Relaxed structures from a DFT study of Cu on W's site at the top of the slip by 1/2[11-1] on (112) in W (Im-3m)

They can include metastable forms and reference structures, such as a clean host or a free molecule. Learned potentials proposed many of the starting structures, and made any amorphous part.

A guest at one site (CuW101), relaxed in r2SCAN with the slip held:
102
Lattice="0 -8.9631 0 8.2331 4.4815 0 0.6495 -2.2408 22.1807" pbc="T T T"
W 0.916 -6.722 0.553
W 3.659 -6.721 0.552
W 0.916 -2.241 0.552
W 3.659 -2.242 0.552
W 6.402 -2.24 0.552
W 6.404 2.241 0.553
W 1.83 -4.481 1.848
W 7.317 -4.482 1.85
W 1.83 -0.001 1.848
W 4.572 0 1.849
W 7.32 0 1.849
W 4.575 -4.481 1.851
W 2.744 -6.721 3.147
W 2.744 -2.242 3.146
W 5.49 -2.238 3.145
W 8.233 -2.241 3.142
W 5.489 2.239 3.145
W 8.232 2.24 3.142
W 0.911 -8.963 4.439
W 0.916 -4.481 4.445
W 3.661 -4.481 4.438
W 6.405 -4.481 4.448
W 3.659 0 4.433
W 6.403 0 4.438
W 1.831 -6.72 5.737
W 4.573 -6.722 5.738
W 1.831 -2.244 5.737
W 4.573 -2.24 5.738
W 7.318 -2.241 5.736
W 7.317 2.241 5.736
W 2.749 -4.481 7.027
W 5.479 -4.48 7.023
W 8.256 -4.482 7.028
W 2.74 0 7.015
W 5.48 -0.001 7.015
W 8.229 -0.001 7.016
W 3.639 -6.753 8.341
W 0.923 -6.704 8.334
W 0.923 -2.258 8.333
W 3.637 -2.21 8.341
W 6.417 -2.24 8.309
W 6.416 2.24 8.308
Cu 1.805 -8.961 9.476
W 1.863 -4.484 9.604
W 4.622 -4.481 9.612
W 7.34 -4.481 9.589
W 4.563 0 9.586
W 7.25 0 9.603
W 1.553 -6.798 11.033
W 1.553 -2.167 11.031
W 4.305 -6.697 11.113
W 4.312 -2.266 11.111
W 7.065 -2.272 11.088
W 7.066 2.274 11.087
W 2.473 -8.964 12.319
W 2.476 -4.481 12.374
W 5.217 -4.481 12.399
W 7.959 -4.481 12.414
W 5.221 -0.001 12.354
W 7.993 0.001 12.356
W 0.654 -6.724 13.662
W 3.389 -6.728 13.672
W 6.139 -6.729 13.681
W 0.653 -2.239 13.662
W 3.39 -2.235 13.671
W 6.138 -2.234 13.682
W 1.565 -4.481 14.949
W 4.302 0 14.942
W 7.056 0 14.947
W 1.566 -8.963 14.952
W 4.309 -4.482 14.961
W 7.054 -4.482 14.967
W 2.478 -6.722 16.25
W 2.478 -2.241 16.248
W 5.223 -6.722 16.253
W 5.223 -2.24 16.252
W 7.969 -2.239 16.254
W 7.969 2.238 16.255
W 0.651 -8.963 17.546
W 3.395 -8.963 17.546
W 0.65 -4.481 17.545
W 3.392 -4.482 17.548
W 6.138 0 17.545
W 6.137 -4.482 17.552
W 1.564 -6.723 18.844
W 4.308 -6.723 18.844
W 7.054 -6.722 18.844
W 1.564 -2.24 18.844
W 4.309 -2.24 18.844
W 7.053 -2.241 18.844
W 2.479 -8.962 20.139
W 2.478 -4.481 20.14
W 5.222 -4.483 20.139
W 7.969 -4.482 20.141
W 5.224 0 20.139
W 7.969 0 20.139
W 0.649 -6.722 21.436
W 3.395 -6.722 21.436
W 6.138 -6.723 21.436
W 0.65 -2.241 21.437
W 3.393 -2.24 21.437
W 6.138 -2.24 21.437

A guest at one site (CuW101), relaxed in r2SCAN with the slip held:
102
Lattice="0 -8.9631 0 8.2331 4.4815 0 0.6495 -2.2408 22.1807" pbc="T T T"
W 0.917 -6.723 0.553
W 3.658 -6.722 0.551
W 0.914 -2.241 0.552
W 3.659 -2.24 0.552
W 6.402 -2.241 0.551
W 6.405 2.241 0.553
W 1.83 -4.481 1.847
W 4.574 -4.484 1.846
W 7.319 -4.481 1.846
W 1.829 0 1.848
W 4.574 0.002 1.847
W 7.318 0 1.846
W 2.742 -6.722 3.143
W 2.745 -2.241 3.141
W 5.495 -2.241 3.149
W 8.23 -2.241 3.139
W 5.487 2.241 3.142
W 8.234 2.241 3.146
W 0.913 -8.964 4.438
W 0.913 -4.48 4.438
W 3.661 -4.478 4.431
W 6.403 -4.48 4.437
W 3.661 -0.003 4.432
W 6.403 -0.002 4.439
W 1.829 -6.722 5.715
W 4.572 -6.722 5.73
W 1.828 -2.24 5.734
W 4.563 -2.241 5.733
W 7.307 2.241 5.728
W 7.344 -2.241 5.758
W 2.735 -4.506 7.009
W 5.493 -4.477 7.006
W 8.238 -4.478 7.027
W 2.734 0.025 7.01
W 5.494 -0.005 7.007
W 8.238 -0.004 7.026
Cu 0.931 -6.724 8.315
W 3.651 -6.721 8.301
W 0.919 -2.241 8.303
W 3.658 -2.242 8.309
W 6.397 -2.24 8.303
W 6.399 2.241 8.315
W 1.861 -8.961 9.588
W 1.86 -4.487 9.588
W 4.544 -4.469 9.595
W 7.319 -4.44 9.565
W 4.545 -0.009 9.593
W 7.315 -0.041 9.567
W 1.567 -6.724 11.033
W 4.308 -6.722 11.089
W 1.555 -2.241 11.096
W 4.313 -2.239 11.103
W 7.03 -2.24 11.121
W 7.079 2.239 11.069
W 2.474 -8.957 12.364
W 2.476 -4.488 12.361
W 5.225 -4.488 12.389
W 7.97 -4.481 12.38
W 5.225 0.007 12.389
W 7.971 0 12.381
W 0.653 -6.722 13.67
W 3.388 -6.722 13.667
W 6.142 -6.722 13.671
W 0.651 -2.241 13.678
W 3.392 -2.241 13.68
W 6.137 -2.24 13.686
W 1.564 -8.961 14.957
W 1.564 -4.484 14.959
W 4.308 -4.481 14.958
W 7.055 -4.483 14.962
W 4.308 0.001 14.958
W 7.054 0.001 14.963
W 2.479 -6.722 16.251
W 5.222 -6.722 16.252
W 2.48 -2.24 16.254
W 5.224 -2.242 16.256
W 7.969 -2.241 16.254
W 7.967 2.241 16.254
W 0.65 -8.963 17.549
W 0.65 -4.482 17.549
W 3.394 -8.963 17.551
W 3.394 -4.482 17.552
W 6.138 -4.482 17.551
W 6.137 0.001 17.551
W 1.564 -6.722 18.845
W 4.308 -6.722 18.846
W 7.053 -6.723 18.844
W 1.564 -2.241 18.844
W 4.309 -2.241 18.847
W 7.054 -2.24 18.846
W 2.478 -8.963 20.141
W 2.479 -4.482 20.141
W 5.224 -4.482 20.141
W 7.969 -4.482 20.142
W 5.224 0 20.143
W 7.968 0.001 20.142
W 0.649 -6.722 21.438
W 3.394 -6.722 21.436
W 6.139 -6.722 21.437
W 0.65 -2.241 21.437
W 3.394 -2.242 21.435
W 6.137 -2.24 21.437

A guest at one site (CuW101), relaxed in r2SCAN with the slip held:
102
Lattice="0 -8.9631 0 8.2331 4.4815 0 0.6495 -2.2408 22.1807" pbc="T T T"
W 0.915 -6.722 0.553
W 3.659 -6.722 0.554
W 0.915 -2.24 0.552
W 3.659 -2.241 0.554
W 6.404 -2.239 0.553
W 6.404 2.239 0.552
W 1.829 -4.482 1.849
W 4.574 -4.482 1.847
W 1.829 0 1.845
W 4.574 0 1.845
W 7.316 0 1.847
W 7.323 -4.481 1.855
W 2.744 -6.724 3.141
W 2.744 -2.239 3.141
W 5.491 -2.242 3.138
W 8.231 -2.243 3.14
W 5.491 2.243 3.138
W 8.232 2.243 3.139
W 0.909 -4.481 4.429
W 3.66 -4.482 4.432
W 6.389 -4.482 4.441
W 3.661 0 4.429
W 6.404 0 4.435
W 0.932 -8.964 4.463
W 4.562 -6.75 5.738
W 1.835 -6.712 5.727
W 1.836 -2.249 5.727
W 4.562 -2.214 5.737
W 7.325 -2.246 5.725
W 7.324 2.246 5.726
W 2.748 -4.482 7.002
W 5.485 -4.481 7.009
W 8.224 -4.481 7.002
Cu 2.734 0 6.993
W 5.502 -0.001 7.006
W 8.24 0 7.012
W 0.927 -6.747 8.277
W 3.655 -6.729 8.305
W 0.928 -2.216 8.279
W 3.654 -2.235 8.302
W 6.396 -2.238 8.307
W 6.395 2.239 8.307
W 1.829 -8.961 9.57
W 1.854 -4.483 9.585
W 4.573 -4.481 9.596
W 7.326 -4.481 9.592
W 4.53 -0.002 9.551
W 7.332 0 9.586
W 1.556 -6.74 11.081
W 4.318 -6.725 11.088
W 1.556 -2.224 11.083
W 4.322 -2.238 11.089
W 7.05 -2.244 11.101
W 7.05 2.245 11.098
W 2.477 -8.964 12.374
W 2.482 -4.482 12.369
W 5.224 -4.481 12.391
W 7.968 -4.482 12.392
W 5.219 0.001 12.373
W 7.97 0 12.378
W 0.65 -6.721 13.681
W 3.392 -6.723 13.676
W 6.138 -6.723 13.684
W 0.651 -2.242 13.68
W 3.394 -2.24 13.676
W 6.138 -2.24 13.684
W 1.565 -8.963 14.963
W 1.566 -4.481 14.959
W 4.309 -4.481 14.962
W 7.054 -4.482 14.964
W 4.307 0 14.962
W 7.052 0.001 14.959
W 2.479 -6.722 16.257
W 5.223 -6.722 16.257
W 2.479 -2.241 16.258
W 5.223 -2.24 16.257
W 7.968 -2.241 16.259
W 7.969 2.24 16.259
W 0.65 -8.963 17.553
W 3.394 -8.963 17.552
W 0.65 -4.482 17.55
W 3.394 -4.482 17.552
W 6.137 -4.482 17.554
W 6.138 0.001 17.553
W 1.565 -6.722 18.848
W 4.308 -6.723 18.849
W 7.053 -6.723 18.847
W 1.564 -2.241 18.848
W 4.308 -2.241 18.849
W 7.053 -2.241 18.848
W 2.479 -8.963 20.144
W 2.479 -4.481 20.143
W 5.224 -4.483 20.142
W 7.968 -4.481 20.144
W 5.223 0.001 20.142
W 7.968 0 20.144
W 0.651 -6.722 21.439
W 3.394 -6.722 21.439
W 6.138 -6.722 21.44
W 0.648 -2.241 21.44
W 3.395 -2.24 21.439
W 6.138 -2.241 21.44

A guest at one site (CuW101), relaxed in r2SCAN with the slip held:
102
Lattice="0 -8.9631 0 8.2331 4.4815 0 0.6495 -2.2408 22.1807" pbc="T T T"
Cu 0.916 -6.723 0.546
W 3.668 -6.723 0.548
W 0.915 -2.241 0.548
W 3.662 -2.241 0.544
W 6.394 -2.24 0.549
W 6.4 2.241 0.553
W 1.825 -4.472 1.841
W 4.563 -4.484 1.841
W 7.333 -4.454 1.824
W 1.826 -0.01 1.84
W 4.563 0.003 1.841
W 7.333 -0.027 1.823
W 2.723 -6.723 3.1
W 2.747 -2.241 3.132
W 5.49 -2.241 3.128
W 8.235 -2.24 3.138
W 5.504 2.24 3.124
W 8.232 2.241 3.131
W 0.915 -8.963 4.422
W 0.914 -4.482 4.421
W 3.661 -4.484 4.424
W 6.402 -4.484 4.424
W 3.661 0.002 4.424
W 6.402 0.002 4.424
W 1.832 -6.723 5.719
W 4.568 -6.722 5.708
W 1.83 -2.241 5.715
W 4.577 -2.241 5.714
W 7.319 -2.241 5.715
W 7.318 2.241 5.717
W 2.744 -4.482 6.996
W 5.488 -4.479 6.999
W 8.234 -4.481 6.997
W 2.745 0 6.997
W 5.488 -0.002 6.998
W 8.234 -0.001 6.996
W 0.917 -6.724 8.295
W 3.662 -6.721 8.295
W 0.914 -2.241 8.297
W 3.655 -2.241 8.297
W 6.404 -2.241 8.298
W 6.403 2.241 8.295
W 1.83 -8.962 9.586
W 1.83 -4.482 9.587
W 4.572 -4.48 9.586
W 7.319 -4.483 9.59
W 4.577 -0.003 9.587
W 7.316 0.002 9.586
W 1.56 -6.722 11.098
W 4.308 -6.72 11.095
W 1.565 -2.242 11.097
W 4.31 -2.242 11.095
W 7.052 -2.239 11.097
W 7.057 2.238 11.097
W 2.48 -8.963 12.388
W 2.478 -4.482 12.388
W 5.226 -4.483 12.386
W 7.967 -4.481 12.389
W 5.221 0 12.39
W 7.968 0.001 12.39
W 0.649 -6.722 13.689
W 3.394 -6.72 13.687
W 6.138 -6.723 13.689
W 0.65 -2.24 13.689
W 3.395 -2.243 13.687
W 6.137 -2.24 13.689
W 1.566 -8.963 14.97
W 1.564 -4.482 14.969
W 4.308 -4.482 14.972
W 7.052 -4.481 14.971
W 4.308 0 14.969
W 7.054 0 14.97
W 2.478 -6.722 16.266
W 5.224 -6.725 16.264
W 2.479 -2.241 16.266
W 5.224 -2.239 16.265
W 7.968 -2.241 16.265
W 7.969 2.241 16.265
W 0.647 -8.963 17.558
W 3.393 -8.963 17.559
W 0.649 -4.481 17.562
W 3.394 -4.482 17.559
W 6.144 -4.482 17.568
W 6.136 0 17.561
W 1.564 -6.722 18.854
W 4.311 -6.72 18.851
W 7.051 -6.719 18.852
W 1.564 -2.242 18.854
W 4.311 -2.242 18.851
W 7.051 -2.244 18.853
W 2.476 -8.963 20.138
W 2.481 -4.482 20.144
W 5.222 0 20.148
W 7.965 0 20.144
W 5.208 -4.481 20.154
W 7.989 -4.481 20.176
W 0.654 -6.713 21.437
W 6.149 -6.721 21.436
W 0.654 -2.249 21.436
W 6.148 -2.243 21.434
W 3.379 -6.75 21.453
W 3.378 -2.213 21.453

A guest at one site (CuW101), relaxed in r2SCAN with the slip held:
102
Lattice="0 -8.9631 0 8.2331 4.4815 0 0.6495 -2.2408 22.1807" pbc="T T T"
W 0.911 -6.732 0.546
W 3.648 -6.72 0.547
W 0.909 -2.232 0.547
W 3.648 -2.243 0.547
W 6.419 -2.213 0.531
W 6.419 2.213 0.53
W 1.809 -4.482 1.806
W 4.591 -4.481 1.829
W 7.317 -4.481 1.837
W 1.832 0 1.838
W 4.575 0 1.835
W 7.32 0 1.844
W 2.746 -6.719 3.13
W 2.746 -2.244 3.13
W 5.487 -2.244 3.131
W 8.233 -2.241 3.128
W 5.486 2.243 3.13
W 8.233 2.241 3.129
W 0.916 -8.964 4.42
W 0.916 -4.482 4.424
W 3.653 -4.481 4.414
W 6.403 -4.481 4.422
W 3.661 0 4.421
W 6.405 0 4.422
W 1.829 -6.722 5.717
W 4.574 -6.725 5.718
W 1.829 -2.241 5.717
W 4.574 -2.238 5.718
W 7.319 -2.241 5.717
W 7.319 2.241 5.717
W 2.746 -4.482 6.996
W 5.489 -4.481 6.997
W 8.233 -4.481 6.998
W 2.743 0 6.998
W 5.489 0 6.998
W 8.232 0 6.998
W 0.915 -6.723 8.298
W 3.66 -6.722 8.298
W 0.916 -2.241 8.298
W 3.657 -2.241 8.298
W 6.404 -2.242 8.301
W 6.403 2.243 8.301
W 1.831 -8.962 9.589
W 1.83 -4.483 9.589
W 4.569 -4.48 9.589
W 7.319 -4.481 9.589
W 4.574 -0.002 9.587
W 7.32 0 9.587
W 1.562 -6.722 11.102
W 4.308 -6.721 11.101
W 1.564 -2.241 11.099
W 4.314 -2.243 11.099
W 7.052 -2.24 11.099
W 7.051 2.24 11.1
W 2.479 -8.965 12.387
W 2.479 -4.48 12.387
W 5.225 -4.481 12.39
W 7.967 -4.482 12.39
W 5.223 0 12.39
W 7.967 0.001 12.39
W 0.651 -6.722 13.691
W 3.393 -6.722 13.69
W 6.14 -6.722 13.69
W 0.649 -2.241 13.69
W 3.393 -2.241 13.692
W 6.137 -2.24 13.692
W 1.564 -8.963 14.971
W 1.564 -4.481 14.971
W 4.309 -4.484 14.97
W 7.054 -4.481 14.971
W 4.309 0.002 14.97
W 7.053 0 14.971
W 2.477 -6.722 16.266
W 5.221 -6.722 16.268
W 2.479 -2.241 16.266
W 5.23 -2.241 16.275
W 7.966 -2.241 16.264
W 7.967 2.241 16.268
W 0.649 -8.964 17.56
W 3.396 -8.965 17.558
W 0.649 -4.481 17.56
W 3.396 -4.479 17.558
W 6.136 -4.478 17.558
W 6.136 -0.003 17.558
W 1.563 -6.722 18.844
W 4.308 -6.723 18.854
W 7.05 -6.722 18.85
W 1.566 -2.241 18.851
W 4.292 -2.241 18.859
W 7.073 -2.24 18.883
W 5.235 -4.48 20.141
W 7.973 -4.49 20.141
W 5.234 -0.002 20.141
W 7.971 0.009 20.142
W 2.463 -8.935 20.158
W 2.464 -4.51 20.158
Cu 0.649 -6.722 21.434
W 3.402 -6.722 21.434
W 6.134 -6.722 21.439
W 0.649 -2.241 21.434
W 3.398 -2.241 21.43
W 6.13 -2.241 21.435
